Relaxed structures from a DFT study of Ir(cyclo[CCHCHCHCH])(CO)2 adsorbed on Ir(211)

They can include metastable forms and reference structures, such as a clean host or a free molecule. Learned potentials proposed many of the starting structures, and made any amorphous part.

A slab (C7H4Ir121O2), relaxed in rev-vdW-DF2 with the first 60 atoms held:
134
Lattice="13.643 0 0 -2.7286 13.3674 0 0 0 25" pbc="T T F"
Ir 6.822 0 6
Ir -0.273 1.337 6
Ir 6.276 2.674 6
Ir -0.819 4.01 6
Ir 5.73 5.347 6
Ir -1.364 6.684 6
Ir 5.184 8.02 6
Ir -1.91 9.357 6
Ir 4.639 10.694 6
Ir -2.456 12.031 6
Ir 2.183 0.446 6.788
Ir 8.732 1.782 6.788
Ir 1.637 3.119 6.788
Ir 8.186 4.456 6.788
Ir 1.091 5.792 6.788
Ir 7.64 7.129 6.788
Ir 0.546 8.466 6.788
Ir 7.094 9.803 6.788
Ir 0 11.139 6.788
Ir 6.549 12.476 6.788
Ir 11.187 0.891 7.575
Ir 4.093 2.228 7.575
Ir 10.642 3.565 7.575
Ir 3.547 4.901 7.575
Ir 10.096 6.238 7.575
Ir 3.002 7.575 7.575
Ir 9.55 8.912 7.575
Ir 2.456 10.248 7.575
Ir 9.004 11.585 7.575
Ir 1.91 12.922 7.575
Ir 0 0 8.363
Ir 6.549 1.337 8.363
Ir -0.546 2.674 8.363
Ir 6.003 4.01 8.363
Ir -1.091 5.347 8.363
Ir 5.457 6.684 8.363
Ir -1.637 8.02 8.363
Ir 4.912 9.357 8.363
Ir -2.183 10.694 8.363
Ir 4.366 12.031 8.363
Ir 9.004 0.446 9.151
Ir 1.91 1.782 9.151
Ir 8.459 3.119 9.151
Ir 1.364 4.456 9.151
Ir 7.913 5.792 9.151
Ir 0.819 7.129 9.151
Ir 7.367 8.466 9.151
Ir 0.273 9.803 9.151
Ir 6.822 11.139 9.151
Ir -0.273 12.476 9.151
Ir 4.366 0.891 9.938
Ir 10.914 2.228 9.938
Ir 3.82 3.565 9.938
Ir 10.369 4.901 9.938
Ir 3.274 6.238 9.938
Ir 9.823 7.575 9.938
Ir 2.729 8.912 9.938
Ir 9.277 10.248 9.938
Ir 2.183 11.585 9.938
Ir 8.732 12.922 9.938
Ir 6.797 -0.001 10.721
Ir 13.345 1.329 10.734
Ir 6.25 2.677 10.707
Ir 12.797 4.001 10.726
Ir 5.701 5.348 10.711
Ir 12.253 6.678 10.72
Ir 5.158 8.014 10.713
Ir 11.707 9.355 10.72
Ir 4.615 10.685 10.712
Ir 11.16 12.029 10.729
Ir 8.156 4.448 11.45
Ir 7.606 7.124 11.447
Ir 2.156 0.44 11.46
Ir 8.704 1.774 11.471
Ir 1.606 3.107 11.459
Ir 1.05 5.781 11.456
Ir 0.506 8.462 11.457
Ir 7.063 9.799 11.451
Ir -0.035 11.135 11.462
Ir 6.524 12.472 11.462
Ir 11.184 0.891 12.3
Ir 4.104 2.224 12.272
Ir 10.66 3.544 12.294
Ir 3.544 4.899 12.265
Ir 10.103 6.232 12.255
Ir 3 7.574 12.256
Ir 9.557 8.927 12.257
Ir 2.452 10.255 12.269
Ir 9.014 11.614 12.297
Ir 1.904 12.926 12.262
Ir 6.538 1.362 13.109
Ir 13.096 2.668 13.145
Ir 5.991 4.02 13.125
Ir 12.55 5.339 13.147
Ir 5.445 6.681 13.137
Ir 11.994 8.016 13.143
Ir 4.897 9.343 13.131
Ir -2.181 10.701 13.146
Ir 4.356 11.993 13.105
Ir 0.013 0.006 13.16
Ir 8.925 0.425 13.824
Ir 1.915 1.77 13.793
Ir 8.413 3.188 13.754
Ir 1.344 4.449 13.782
Ir 7.876 5.805 13.774
Ir 0.79 7.129 13.777
Ir 7.337 8.447 13.774
Ir 0.253 9.796 13.784
Ir 6.803 11.072 13.755
Ir -0.275 12.474 13.799
Ir 3.72 3.577 14.506
Ir 10.257 4.931 14.501
Ir 3.164 6.224 14.5
Ir 9.719 7.558 14.494
Ir 2.626 8.88 14.503
Ir 9.182 10.184 14.502
Ir 2.111 11.544 14.529
Ir 4.334 0.902 14.616
Ir 10.764 2.236 14.584
Ir 8.602 12.862 14.59
Ir 4.147 13.327 15.513
C 8.931 0.456 15.938
C 5.434 1.22 16.28
C 9.511 1.787 16.325
C 7.273 12.841 16.333
H 8.88 2.629 16.612
H 7.041 11.82 16.636
C 11.192 0.182 16.719
C 10.887 1.622 16.718
C 4.135 12.167 16.965
O 5.332 1.816 17.296
H 11.465 2.343 17.297
H 9.285 13.126 17.297
O 4.172 11.426 17.852

A slab (C7H4Ir121O2), relaxed in rev-vdW-DF2 with the first 60 atoms held:
134
Lattice="13.643 0 0 -2.7286 13.3674 0 0 0 25" pbc="T T F"
Ir 6.822 0 6
Ir -0.273 1.337 6
Ir 6.276 2.674 6
Ir -0.819 4.01 6
Ir 5.73 5.347 6
Ir -1.364 6.684 6
Ir 5.184 8.02 6
Ir -1.91 9.357 6
Ir 4.639 10.694 6
Ir -2.456 12.031 6
Ir 2.183 0.446 6.788
Ir 8.732 1.782 6.788
Ir 1.637 3.119 6.788
Ir 8.186 4.456 6.788
Ir 1.091 5.792 6.788
Ir 7.64 7.129 6.788
Ir 0.546 8.466 6.788
Ir 7.094 9.803 6.788
Ir 0 11.139 6.788
Ir 6.549 12.476 6.788
Ir 11.187 0.891 7.575
Ir 4.093 2.228 7.575
Ir 10.642 3.565 7.575
Ir 3.547 4.901 7.575
Ir 10.096 6.238 7.575
Ir 3.002 7.575 7.575
Ir 9.55 8.912 7.575
Ir 2.456 10.248 7.575
Ir 9.004 11.585 7.575
Ir 1.91 12.922 7.575
Ir 0 0 8.363
Ir 6.549 1.337 8.363
Ir -0.546 2.674 8.363
Ir 6.003 4.01 8.363
Ir -1.091 5.347 8.363
Ir 5.457 6.684 8.363
Ir -1.637 8.02 8.363
Ir 4.912 9.357 8.363
Ir -2.183 10.694 8.363
Ir 4.366 12.031 8.363
Ir 9.004 0.446 9.151
Ir 1.91 1.782 9.151
Ir 8.459 3.119 9.151
Ir 1.364 4.456 9.151
Ir 7.913 5.792 9.151
Ir 0.819 7.129 9.151
Ir 7.367 8.466 9.151
Ir 0.273 9.803 9.151
Ir 6.822 11.139 9.151
Ir -0.273 12.476 9.151
Ir 4.366 0.891 9.938
Ir 10.914 2.228 9.938
Ir 3.82 3.565 9.938
Ir 10.369 4.901 9.938
Ir 3.274 6.238 9.938
Ir 9.823 7.575 9.938
Ir 2.729 8.912 9.938
Ir 9.277 10.248 9.938
Ir 2.183 11.585 9.938
Ir 8.732 12.922 9.938
Ir 13.341 1.332 10.715
Ir 6.252 2.669 10.721
Ir 12.794 3.999 10.718
Ir 5.706 5.342 10.72
Ir 12.254 6.669 10.7
Ir 5.158 8.016 10.72
Ir 11.7 9.36 10.719
Ir 4.619 10.69 10.719
Ir 11.159 12.033 10.714
Ir 4.07 13.361 10.719
Ir 2.146 0.437 11.457
Ir 8.701 1.78 11.461
Ir 1.6 3.109 11.453
Ir 8.157 4.452 11.456
Ir 1.056 5.784 11.461
Ir 7.611 7.123 11.462
Ir 0.506 8.465 11.465
Ir 7.064 9.794 11.456
Ir -0.043 11.128 11.477
Ir 6.516 12.468 11.46
Ir 11.188 0.901 12.272
Ir 4.095 2.227 12.255
Ir 10.636 3.601 12.309
Ir 3.555 4.901 12.257
Ir 10.092 6.229 12.274
Ir 3.009 7.576 12.258
Ir 9.542 8.904 12.281
Ir 2.446 10.247 12.265
Ir 9.017 11.578 12.263
Ir 1.915 12.922 12.261
Ir 0 0.002 13.131
Ir 6.542 1.328 13.138
Ir -0.545 2.674 13.142
Ir 5.99 3.991 13.149
Ir -1.076 5.342 13.087
Ir 5.456 6.683 13.144
Ir -1.626 8.002 13.065
Ir 4.903 9.359 13.146
Ir -2.182 10.706 13.143
Ir 4.353 12.026 13.141
Ir 8.975 0.432 13.778
Ir 1.89 1.782 13.784
Ir 8.444 3.119 13.784
Ir 1.357 4.447 13.782
Ir 7.856 5.765 13.756
Ir 0.828 7.123 13.784
Ir 7.32 8.47 13.786
Ir 0.247 9.788 13.843
Ir 6.805 11.125 13.783
Ir -0.284 12.494 13.791
Ir 4.27 0.879 14.504
Ir 10.81 2.171 14.504
Ir 3.725 3.543 14.502
Ir 3.186 6.211 14.503
Ir 9.736 7.534 14.519
Ir 2.647 8.888 14.506
Ir 2.089 11.571 14.506
Ir 8.622 12.92 14.5
Ir 9.179 10.271 14.59
Ir 10.329 4.862 14.665
Ir 11.678 9.208 15.511
H -0.816 6.009 15.978
C 11.755 6.077 16.154
C 11.011 7.358 16.192
C 10.178 10.312 16.359
C 9.653 7.006 16.615
C 10.956 5.02 16.713
C 9.613 5.529 16.759
C -0.686 9.574 16.814
H 11.322 4.09 17.145
H 8.765 4.987 17.174
H 8.965 7.659 17.153
O 9.966 10.767 17.43
O 0.058 9.76 17.681

A slab (C7H4Ir121O2), relaxed in rev-vdW-DF2 with the first 60 atoms held:
134
Lattice="13.643 0 0 -2.7286 13.3674 0 0 0 25" pbc="T T F"
Ir 6.822 0 6
Ir -0.273 1.337 6
Ir 6.276 2.674 6
Ir -0.819 4.01 6
Ir 5.73 5.347 6
Ir -1.364 6.684 6
Ir 5.184 8.02 6
Ir -1.91 9.357 6
Ir 4.639 10.694 6
Ir -2.456 12.031 6
Ir 2.183 0.446 6.788
Ir 8.732 1.782 6.788
Ir 1.637 3.119 6.788
Ir 8.186 4.456 6.788
Ir 1.091 5.792 6.788
Ir 7.64 7.129 6.788
Ir 0.546 8.466 6.788
Ir 7.094 9.803 6.788
Ir 0 11.139 6.788
Ir 6.549 12.476 6.788
Ir 11.187 0.891 7.575
Ir 4.093 2.228 7.575
Ir 10.642 3.565 7.575
Ir 3.547 4.901 7.575
Ir 10.096 6.238 7.575
Ir 3.002 7.575 7.575
Ir 9.55 8.912 7.575
Ir 2.456 10.248 7.575
Ir 9.004 11.585 7.575
Ir 1.91 12.922 7.575
Ir 0 0 8.363
Ir 6.549 1.337 8.363
Ir -0.546 2.674 8.363
Ir 6.003 4.01 8.363
Ir -1.091 5.347 8.363
Ir 5.457 6.684 8.363
Ir -1.637 8.02 8.363
Ir 4.912 9.357 8.363
Ir -2.183 10.694 8.363
Ir 4.366 12.031 8.363
Ir 9.004 0.446 9.151
Ir 1.91 1.782 9.151
Ir 8.459 3.119 9.151
Ir 1.364 4.456 9.151
Ir 7.913 5.792 9.151
Ir 0.819 7.129 9.151
Ir 7.367 8.466 9.151
Ir 0.273 9.803 9.151
Ir 6.822 11.139 9.151
Ir -0.273 12.476 9.151
Ir 4.366 0.891 9.938
Ir 10.914 2.228 9.938
Ir 3.82 3.565 9.938
Ir 10.369 4.901 9.938
Ir 3.274 6.238 9.938
Ir 9.823 7.575 9.938
Ir 2.729 8.912 9.938
Ir 9.277 10.248 9.938
Ir 2.183 11.585 9.938
Ir 8.732 12.922 9.938
Ir 13.344 1.332 10.72
Ir 6.25 2.665 10.713
Ir 12.799 4.008 10.722
Ir 5.708 5.335 10.71
Ir 12.251 6.681 10.728
Ir 5.16 8.016 10.731
Ir 11.706 9.35 10.732
Ir 4.613 10.697 10.71
Ir 11.159 12.022 10.726
Ir 4.065 13.365 10.713
Ir 8.698 1.776 11.447
Ir 8.154 4.452 11.449
Ir 6.518 12.468 11.449
Ir 2.14 0.436 11.457
Ir 1.599 3.116 11.458
Ir 1.056 5.787 11.46
Ir 7.611 7.125 11.465
Ir 0.514 8.461 11.457
Ir 7.066 9.797 11.465
Ir -0.033 11.128 11.455
Ir 11.195 0.885 12.255
Ir 4.091 2.226 12.257
Ir 10.647 3.576 12.257
Ir 3.552 4.911 12.271
Ir 10.107 6.264 12.295
Ir 2.993 7.574 12.257
Ir 9.543 8.909 12.299
Ir 2.463 10.242 12.275
Ir 9.02 11.565 12.292
Ir 1.907 12.923 12.259
Ir 6.535 1.335 13.136
Ir 13.087 2.67 13.142
Ir 5.99 3.999 13.131
Ir -1.088 5.355 13.149
Ir 5.456 6.652 13.14
Ir 4.899 9.386 13.14
Ir 11.453 10.692 13.143
Ir 4.35 12.038 13.13
Ir 10.911 13.362 13.147
Ir -1.631 8.025 13.151
Ir 8.967 0.457 13.774
Ir 1.884 1.784 13.779
Ir 8.429 3.096 13.774
Ir 1.35 4.453 13.785
Ir 7.9 5.716 13.753
Ir 0.82 7.13 13.797
Ir 7.304 8.452 13.816
Ir 0.261 9.801 13.787
Ir 6.777 11.207 13.754
Ir -0.294 12.466 13.781
Ir 4.257 0.87 14.5
Ir 10.811 2.208 14.495
Ir 3.721 3.529 14.502
Ir 10.278 4.833 14.502
Ir 3.194 6.212 14.536
Ir 2.646 8.905 14.539
Ir 2.08 11.581 14.506
Ir 8.619 12.95 14.502
Ir 9.701 7.509 14.587
Ir 9.136 10.26 14.585
Ir 5.207 8.022 15.518
C 7.314 8.456 15.91
C 8.369 7.465 16.32
C 7.892 9.782 16.318
H 8.128 6.444 16.619
H 7.267 10.626 16.614
C 5.167 6.531 16.674
C 9.561 8.167 16.716
C 4.576 9.376 16.672
C 9.265 9.609 16.715
H 10.375 7.737 17.3
H 9.841 10.326 17.3
O 5.218 5.674 17.448
O 4.284 10.182 17.448

A slab (C7H4Ir121O2), relaxed in rev-vdW-DF2 with the first 60 atoms held:
134
Lattice="13.643 0 0 -2.7286 13.3674 0 0 0 25" pbc="T T F"
Ir 6.822 0 6
Ir -0.273 1.337 6
Ir 6.276 2.674 6
Ir -0.819 4.01 6
Ir 5.73 5.347 6
Ir -1.364 6.684 6
Ir 5.184 8.02 6
Ir -1.91 9.357 6
Ir 4.639 10.694 6
Ir -2.456 12.031 6
Ir 2.183 0.446 6.788
Ir 8.732 1.782 6.788
Ir 1.637 3.119 6.788
Ir 8.186 4.456 6.788
Ir 1.091 5.792 6.788
Ir 7.64 7.129 6.788
Ir 0.546 8.466 6.788
Ir 7.094 9.803 6.788
Ir 0 11.139 6.788
Ir 6.549 12.476 6.788
Ir 11.187 0.891 7.575
Ir 4.093 2.228 7.575
Ir 10.642 3.565 7.575
Ir 3.547 4.901 7.575
Ir 10.096 6.238 7.575
Ir 3.002 7.575 7.575
Ir 9.55 8.912 7.575
Ir 2.456 10.248 7.575
Ir 9.004 11.585 7.575
Ir 1.91 12.922 7.575
Ir 0 0 8.363
Ir 6.549 1.337 8.363
Ir -0.546 2.674 8.363
Ir 6.003 4.01 8.363
Ir -1.091 5.347 8.363
Ir 5.457 6.684 8.363
Ir -1.637 8.02 8.363
Ir 4.912 9.357 8.363
Ir -2.183 10.694 8.363
Ir 4.366 12.031 8.363
Ir 9.004 0.446 9.151
Ir 1.91 1.782 9.151
Ir 8.459 3.119 9.151
Ir 1.364 4.456 9.151
Ir 7.913 5.792 9.151
Ir 0.819 7.129 9.151
Ir 7.367 8.466 9.151
Ir 0.273 9.803 9.151
Ir 6.822 11.139 9.151
Ir -0.273 12.476 9.151
Ir 4.366 0.891 9.938
Ir 10.914 2.228 9.938
Ir 3.82 3.565 9.938
Ir 10.369 4.901 9.938
Ir 3.274 6.238 9.938
Ir 9.823 7.575 9.938
Ir 2.729 8.912 9.938
Ir 9.277 10.248 9.938
Ir 2.183 11.585 9.938
Ir 8.732 12.922 9.938
Ir 13.347 1.33 10.731
Ir 6.25 2.679 10.705
Ir 12.795 4.003 10.728
Ir 5.701 5.348 10.709
Ir 12.253 6.678 10.721
Ir 5.159 8.01 10.709
Ir 11.708 9.356 10.722
Ir 4.617 10.68 10.704
Ir 11.16 12.028 10.731
Ir 4.067 13.363 10.711
Ir 7.607 7.123 11.447
Ir 2.155 0.438 11.464
Ir 8.708 1.776 11.464
Ir 1.601 3.106 11.459
Ir 8.157 4.45 11.452
Ir 1.051 5.783 11.455
Ir 0.506 8.463 11.459
Ir 7.064 9.798 11.452
Ir -0.031 11.138 11.464
Ir 6.526 12.474 11.464
Ir 11.191 0.889 12.304
Ir 4.093 2.228 12.27
Ir 10.658 3.541 12.296
Ir 3.543 4.9 12.263
Ir 10.106 6.232 12.256
Ir 2.998 7.575 12.261
Ir 9.56 8.927 12.259
Ir 2.457 10.25 12.267
Ir 9.014 11.613 12.298
Ir 1.905 12.922 12.282
Ir 6.53 1.369 13.06
Ir 13.086 2.668 13.148
Ir 5.987 4.024 13.121
Ir 5.446 6.682 13.134
Ir 11.997 8.018 13.142
Ir 4.902 9.34 13.121
Ir 4.362 11.994 13.06
Ir 0.006 0.007 13.158
Ir 12.549 5.34 13.151
Ir -2.173 10.704 13.154
Ir 8.917 0.427 13.817
Ir 1.91 1.775 13.793
Ir 8.41 3.181 13.755
Ir 1.34 4.447 13.78
Ir 7.877 5.803 13.774
Ir 0.79 7.128 13.777
Ir 7.34 8.445 13.773
Ir 0.269 9.81 13.789
Ir 6.803 11.066 13.754
Ir -0.279 12.476 13.809
Ir 3.718 3.58 14.509
Ir 10.254 4.926 14.502
Ir 3.163 6.217 14.498
Ir 9.721 7.556 14.495
Ir 2.639 8.858 14.505
Ir 9.183 10.183 14.503
Ir 4.318 0.932 14.604
Ir 10.748 2.224 14.597
Ir 2.154 11.529 14.602
Ir 8.579 12.86 14.598
Ir 6.852 0.008 15.401
C 8.849 0.416 15.991
C 5.534 1.254 16.272
C 9.462 1.744 16.339
C 3.41 11.704 16.262
C 7.205 12.801 16.339
H 8.847 2.602 16.615
H 6.975 11.772 16.617
C 11.131 0.13 16.727
C 10.836 1.574 16.727
O 5.406 1.933 17.23
O 3.57 11.023 17.214
H 11.418 2.288 17.309
H 9.218 13.069 17.31
